Relaxed structures: Fm-3m Cs2SnCl6(100) on I-4 Cu2ZnSnS4(001)

1 cell of Cs2SnCl6(100) on 2 of Cu2ZnSnS4(001), with [01-1] along [110]; the film is strained by +4.9% and +4.9% in the plane and −4.6% along its normal. The learned potential PET-MAD placed the film on the substrate, for up to three pairs of terminations. DFT then relaxed up to 6 Å on each side of the interface, with the rest of the substrate held and the rest of the film rigid, and the same atoms of each slab alone.

The interface (24 Cl, 8 Cs, 20 Cu, 40 S, 14 Sn and 10 Zn atoms), relaxed in r2SCAN+rVV10:
116
Lattice="5.3958 5.3958 0 -5.3958 5.3958 0 0 0 60.48" pbc="T T F"
Sn -2.011 4.812 6.656
Cu -0.123 2.827 7.575
S 1.45 4.235 7.774
S 3.944 6.588 7.775
S -4.053 4.078 7.876
S -1.204 6.821 7.857
Zn 2.673 2.724 8.946
Cu 0.039 0.102 9.047
Zn 2.616 7.963 9.031
Cu -0.026 5.345 9.108
S 4.023 4.155 10.391
S -3.949 6.685 10.446
S -1.45 4.073 10.462
S 1.371 6.588 10.481
Sn 0.007 2.693 11.788
Cu -2.689 5.389 11.83
Cu 2.738 5.356 11.824
Sn -0.009 8.102 11.772
S -3.968 4.091 13.222
S 1.427 4.091 13.222
S -1.427 6.701 13.222
S 3.968 6.701 13.222
Zn 0 0 14.522
Cu -2.698 2.698 14.522
Cu 2.698 2.698 14.522
Zn 0 5.396 14.522
S 1.305 1.427 15.822
S -1.305 3.968 15.822
S 1.305 6.823 15.822
S -1.305 9.364 15.822
Cu 0 2.698 17.214
Sn -2.698 5.396 17.214
Sn 2.698 5.396 17.214
Cu 0 8.094 17.214
S -1.27 1.393 18.606
S 1.27 4.003 18.606
S -1.27 6.789 18.606
S 1.27 9.399 18.606
Cu 0 0 19.906
Zn -2.698 2.698 19.906
Zn 2.698 2.698 19.906
Cu 0 5.396 19.906
S -1.393 4.125 21.206
S 4.003 4.125 21.206
S -4.003 6.666 21.206
S 1.393 6.666 21.206
Sn 0 2.698 22.599
Cu -2.698 5.396 22.599
Cu 2.698 5.396 22.599
Sn 0 8.094 22.599
S -3.968 4.091 23.991
S 1.427 4.091 23.991
S -1.427 6.701 23.991
S 3.968 6.701 23.991
Zn 0 0 25.291
Cu -2.698 2.698 25.291
Cu 2.698 2.698 25.291
Zn 0 5.396 25.291
S 1.305 1.427 26.591
S -1.305 3.968 26.591
S 1.305 6.823 26.591
S -1.305 9.364 26.591
Cu 0.002 2.699 27.88
Sn 2.684 5.386 27.953
Cu 0.026 8.115 28.025
Sn -2.7 5.39 28.079
S -1.216 1.382 29.235
S 1.2 4.006 29.256
S -1.216 6.835 29.478
S 1.258 9.344 29.534
Zn 2.648 2.827 30.631
Cu 5.237 5.361 30.697
Zn 2.79 7.915 30.677
Cu 0.055 5.366 30.783
S 1.24 1.443 31.925
S -1.301 3.908 32.022
S 3.46 4.644 31.979
S 1.899 6.141 31.977
Cu -2.253 5.839 32.292
Sn 0.832 3.518 33.406
Cl -1.212 6.919 34.118
Cs 1.136 9.323 34.262
Cl -1.453 4.281 36.428
Cl -3.886 6.728 36.397
Sn -1.427 6.735 36.597
Cl 1.025 6.722 36.686
Cl -1.448 9.189 36.666
Cs 1.205 3.975 38.955
Cl -1.56 6.627 39.013
Cl 3.938 6.707 39.002
Cs 1.247 9.42 39.023
Cl 1.001 1.294 41.438
Cl -1.462 3.774 41.436
Cl 3.916 4.228 41.438
Cl 1.453 6.705 41.437
Sn 3.925 6.699 41.438
Cs 1.225 4.003 43.89
Cl -1.469 6.698 43.916
Cl 3.925 6.7 43.867
Cs 1.224 9.397 43.89
Cl -1.48 4.228 46.346
Cl -3.942 6.705 46.344
Sn -1.471 6.699 46.345
Cl 1.001 6.689 46.346
Cl -1.462 9.169 46.344
Cs 1.223 3.998 48.778
Cl -1.475 6.698 48.784
Cl 3.93 6.698 48.896
Cs 1.229 9.401 48.874
Cl 0.988 1.31 51.328
Cl -1.453 3.758 51.32
Cl 3.905 4.234 51.32
Cl 1.464 6.684 51.315
Sn 3.923 6.693 51.33
Cs 1.225 4.004 53.479
Cl 3.914 6.692 53.779

The strained slab of Fm-3m Cs2SnCl6(100) alone (24 Cl, 8 Cs and 4 Sn atoms), relaxed in r2SCAN+rVV10:
36
Lattice="5.3958 5.3958 0 -5.3958 5.3958 0 0 0 33.6" pbc="T T F"
Cl -1.481 6.677 6.915
Cs 1.224 9.379 7.21
Cl -1.496 4.219 9.37
Cl -3.933 6.665 9.372
Sn -1.474 6.677 9.362
Cl 0.985 6.69 9.365
Cl -1.454 9.136 9.368
Cs 1.223 3.986 11.811
Cl -1.472 6.679 11.796
Cl 3.919 6.68 11.905
Cs 1.222 9.38 11.909
Cl 0.998 1.277 14.344
Cl -1.465 3.757 14.342
Cl 3.914 4.211 14.344
Cl 1.451 6.688 14.343
Sn 3.922 6.682 14.344
Cs 1.222 3.986 16.796
Cl -1.472 6.681 16.822
Cl 3.922 6.683 16.773
Cs 1.222 9.38 16.796
Cl -1.465 9.153 19.25
Cl -1.482 4.211 19.251
Cl -3.945 6.688 19.25
Sn -1.474 6.682 19.251
Cl 0.998 6.673 19.252
Cs 1.221 3.981 21.684
Cl -1.478 6.681 21.69
Cl 3.928 6.681 21.802
Cs 1.226 9.384 21.78
Cl 0.986 1.293 24.233
Cl -1.455 3.741 24.226
Cl 3.902 4.218 24.226
Cl 1.462 6.667 24.221
Sn 3.921 6.676 24.236
Cs 1.223 3.987 26.385
Cl 3.912 6.675 26.685

The interface (24 Cl, 8 Cs, 20 Cu, 40 S, 14 Sn and 10 Zn atoms), relaxed in r2SCAN+rVV10:
116
Lattice="5.3958 5.3958 0 -5.3958 5.3958 0 0 0 60.48" pbc="T T F"
Cu 2.668 2.717 6.58
Zn 0.033 10.752 6.752
S -1.291 3.991 7.14
S 1.276 6.786 7.135
S 1.306 1.464 7.535
S -1.312 9.31 7.531
Sn -2.445 5.202 8.727
Sn 2.458 5.595 8.718
Cu 0.237 7.917 8.749
Cu -0.228 2.874 8.752
S -1.304 1.371 10.123
S 1.247 4.002 10.121
S -1.238 6.794 10.127
S 1.303 9.428 10.119
Zn -2.701 2.701 11.43
Zn 2.698 2.699 11.401
Cu 0.001 5.392 11.444
Cu 5.391 5.397 11.413
S -1.393 4.125 12.72
S 4.003 4.125 12.72
S -4.003 6.666 12.72
S 1.393 6.666 12.72
Sn 0 2.698 14.112
Cu -2.698 5.396 14.112
Cu 2.698 5.396 14.112
Sn 0 8.094 14.112
S -3.968 4.091 15.505
S 1.427 4.091 15.505
S -1.427 6.701 15.505
S 3.968 6.701 15.505
Zn 0 0 16.805
Cu -2.698 2.698 16.805
Cu 2.698 2.698 16.805
Zn 0 5.396 16.805
S 1.305 1.427 18.105
S -1.305 3.968 18.105
S 1.305 6.823 18.105
S -1.305 9.364 18.105
Cu 0 2.698 19.497
Sn -2.698 5.396 19.497
Sn 2.698 5.396 19.497
Cu 0 8.094 19.497
S -1.27 1.393 20.889
S 1.27 4.003 20.889
S -1.27 6.789 20.889
S 1.27 9.399 20.889
Cu 0 0 22.189
Zn -2.698 2.698 22.189
Zn 2.698 2.698 22.189
Cu 0 5.396 22.189
S -1.393 4.125 23.489
S 4.003 4.125 23.489
S -4.003 6.666 23.489
S 1.393 6.666 23.489
Sn 0 2.698 24.881
Cu -2.698 5.396 24.881
Cu 2.698 5.396 24.881
Sn 0 8.094 24.881
S -3.968 4.091 26.274
S 1.427 4.091 26.274
S -1.427 6.701 26.274
S 3.968 6.701 26.274
Zn -5.392 5.396 27.571
Zn -0.006 5.394 27.592
Cu -2.696 8.094 27.569
Cu 2.696 8.094 27.581
S 1.251 1.483 28.857
S -1.353 3.997 28.901
S 1.344 6.796 28.894
S -1.231 9.29 28.854
Sn 2.736 5.281 30.237
Cu -0.01 2.784 30.308
Sn -2.726 5.5 30.267
Cu 0.039 8.005 30.361
S -1.252 1.334 31.646
S 1.453 3.859 31.718
S -1.461 6.922 31.747
S 1.153 9.587 31.679
Cu 0.05 5.442 31.895
Zn 2.39 7.891 32.311
Cl 1.315 6.85 34.152
Cs 4.024 4.16 34.276
Cl -1.454 1.629 36.515
Cl -3.902 4.078 36.523
Cl 1.51 4.601 36.724
Cl -0.932 7.043 36.73
Sn 1.515 7.048 36.729
Cs -1.195 4.335 39.035
Cl 1.518 1.655 39.083
Cs 4.24 4.379 39.097
Cl 1.595 7.12 39.141
Cl -0.944 1.655 41.52
Sn 1.528 1.664 41.52
Cl 1.519 4.135 41.519
Cl -3.859 4.589 41.52
Cl -1.397 7.066 41.519
Cl 1.528 1.665 43.949
Cs -1.168 4.365 43.973
Cs 4.228 4.362 43.972
Cl 1.526 7.06 43.998
Cl -1.397 1.67 46.426
Cl -3.877 4.135 46.426
Cl 1.536 4.589 46.428
Cl -0.944 7.051 46.428
Sn 1.528 7.06 46.427
Cs -1.167 4.36 48.86
Cl 1.532 7.059 48.867
Cl 1.522 1.663 48.978
Cs 4.223 4.367 48.956
Cl -0.932 1.671 51.41
Sn 1.529 1.658 51.412
Cl 1.509 4.119 51.402
Cl -3.848 4.596 51.402
Cl -1.407 7.045 51.397
Cs -1.169 4.365 53.561
Cl 1.538 1.657 53.861
